Relaxed structures from a DFT study of AlH2(acac) adsorbed on Ru(0001)

They can include metastable forms and reference structures, such as a clean host or a free molecule. Learned potentials proposed many of the starting structures, and made any amorphous part.

A slab (AlC5H9O2Ru64), relaxed in rev-vdW-DF2 with the first 32 atoms held:
81
Lattice="10.8425 0 0 -5.4212 9.3898 0 0 0 27.5" pbc="T T F"
Ru 0 1.565 6
Ru 2.711 1.565 6
Ru 5.421 1.565 6
Ru 8.132 1.565 6
Ru -1.355 3.912 6
Ru 1.355 3.912 6
Ru 4.066 3.912 6
Ru 6.777 3.912 6
Ru -2.711 6.26 6
Ru 0 6.26 6
Ru 2.711 6.26 6
Ru 5.421 6.26 6
Ru -4.066 8.607 6
Ru -1.355 8.607 6
Ru 1.355 8.607 6
Ru 4.066 8.607 6
Ru 1.355 0.783 8.138
Ru 4.066 0.783 8.138
Ru 6.777 0.783 8.138
Ru 9.487 0.783 8.138
Ru 0 3.13 8.138
Ru 2.711 3.13 8.138
Ru 5.421 3.13 8.138
Ru 8.132 3.13 8.138
Ru -1.355 5.477 8.138
Ru 1.355 5.477 8.138
Ru 4.066 5.477 8.138
Ru 6.777 5.477 8.138
Ru -2.711 7.825 8.138
Ru 0 7.825 8.138
Ru 2.711 7.825 8.138
Ru 5.421 7.825 8.138
Ru 0.007 1.561 10.272
Ru 2.722 1.563 10.278
Ru 5.429 1.559 10.259
Ru 8.133 1.564 10.277
Ru -1.34 3.898 10.254
Ru 1.353 3.899 10.255
Ru 4.069 3.911 10.261
Ru 6.787 3.911 10.259
Ru -2.709 6.262 10.252
Ru 0.006 6.263 10.27
Ru 2.721 6.262 10.255
Ru 5.428 6.252 10.283
Ru -4.056 8.605 10.279
Ru -1.347 8.598 10.276
Ru 1.361 8.599 10.274
Ru 4.071 8.605 10.277
Ru 1.362 0.79 12.332
Ru 4.059 0.795 12.323
Ru 6.79 0.796 12.324
Ru 9.488 0.789 12.332
Ru 0.003 3.098 12.335
Ru 2.723 3.11 12.325
Ru 5.424 3.133 12.325
Ru 8.124 3.108 12.327
Ru 4.088 5.477 12.326
Ru 6.761 5.477 12.326
Ru -2.735 7.843 12.326
Ru 2.744 7.847 12.328
Ru 5.426 7.82 12.331
Ru -1.429 5.444 12.389
Ru 1.436 5.447 12.389
Ru 0.004 7.894 12.391
H -1.836 5.498 14.028
H 1.834 5.491 14.033
Al 0.004 5.778 14.362
O -0.005 7.607 14.678
H 4.347 0.622 15.116
H 6.101 0.722 15.216
C 5.213 0.327 15.745
C -0.136 8.24 15.811
O -0.021 5.325 16.11
H 5.126 0.789 16.735
C -0.21 7.526 17.019
C -0.146 6.133 17.124
H -0.317 8.102 17.936
H -1.077 4.765 18.463
C -0.22 5.456 18.456
H 0.683 4.843 18.601
H -0.317 6.169 19.282

A slab (AlC5H9O2Ru64), relaxed in rev-vdW-DF2 with the first 32 atoms held:
81
Lattice="10.8425 0 0 -5.4212 9.3898 0 0 0 27.5" pbc="T T F"
Ru 0 1.565 6
Ru 2.711 1.565 6
Ru 5.421 1.565 6
Ru 8.132 1.565 6
Ru -1.355 3.912 6
Ru 1.355 3.912 6
Ru 4.066 3.912 6
Ru 6.777 3.912 6
Ru -2.711 6.26 6
Ru 0 6.26 6
Ru 2.711 6.26 6
Ru 5.421 6.26 6
Ru -4.066 8.607 6
Ru -1.355 8.607 6
Ru 1.355 8.607 6
Ru 4.066 8.607 6
Ru 1.355 0.783 8.138
Ru 4.066 0.783 8.138
Ru 6.777 0.783 8.138
Ru 9.487 0.783 8.138
Ru 0 3.13 8.138
Ru 2.711 3.13 8.138
Ru 5.421 3.13 8.138
Ru 8.132 3.13 8.138
Ru -1.355 5.477 8.138
Ru 1.355 5.477 8.138
Ru 4.066 5.477 8.138
Ru 6.777 5.477 8.138
Ru -2.711 7.825 8.138
Ru 0 7.825 8.138
Ru 2.711 7.825 8.138
Ru 5.421 7.825 8.138
Ru 0.007 1.561 10.272
Ru 2.723 1.562 10.278
Ru 5.428 1.559 10.259
Ru 8.134 1.564 10.277
Ru -1.34 3.898 10.255
Ru 1.353 3.899 10.254
Ru 4.07 3.911 10.261
Ru 6.787 3.91 10.259
Ru -2.708 6.262 10.253
Ru 0.006 6.263 10.27
Ru 2.721 6.262 10.254
Ru 5.428 6.252 10.283
Ru -4.055 8.605 10.279
Ru -1.347 8.599 10.275
Ru 1.362 8.598 10.275
Ru 4.071 8.605 10.277
Ru 1.363 0.79 12.332
Ru 4.06 0.794 12.323
Ru 6.79 0.796 12.324
Ru 9.489 0.788 12.332
Ru 0.003 3.098 12.335
Ru 2.723 3.109 12.325
Ru 5.424 3.133 12.326
Ru 8.124 3.108 12.327
Ru 4.088 5.478 12.325
Ru 6.761 5.476 12.326
Ru -2.733 7.843 12.327
Ru 2.746 7.846 12.327
Ru 5.426 7.82 12.331
Ru -1.429 5.444 12.392
Ru 1.435 5.447 12.385
Ru 0.007 7.893 12.393
H -1.829 5.496 14.036
H 1.841 5.491 14.025
Al 0.002 5.772 14.362
O 0.021 7.601 14.684
H 6.587 0.586 15.111
H 4.839 0.73 15.243
C 5.725 0.31 15.754
C 0.198 8.225 15.816
O 0.04 5.311 16.107
H 5.843 0.765 16.744
C 0.287 7.505 17.019
C 0.198 6.113 17.121
H 0.426 8.075 17.936
H 1.119 4.718 18.439
C 0.28 5.43 18.45
H -0.635 4.839 18.61
H 0.408 6.137 19.276
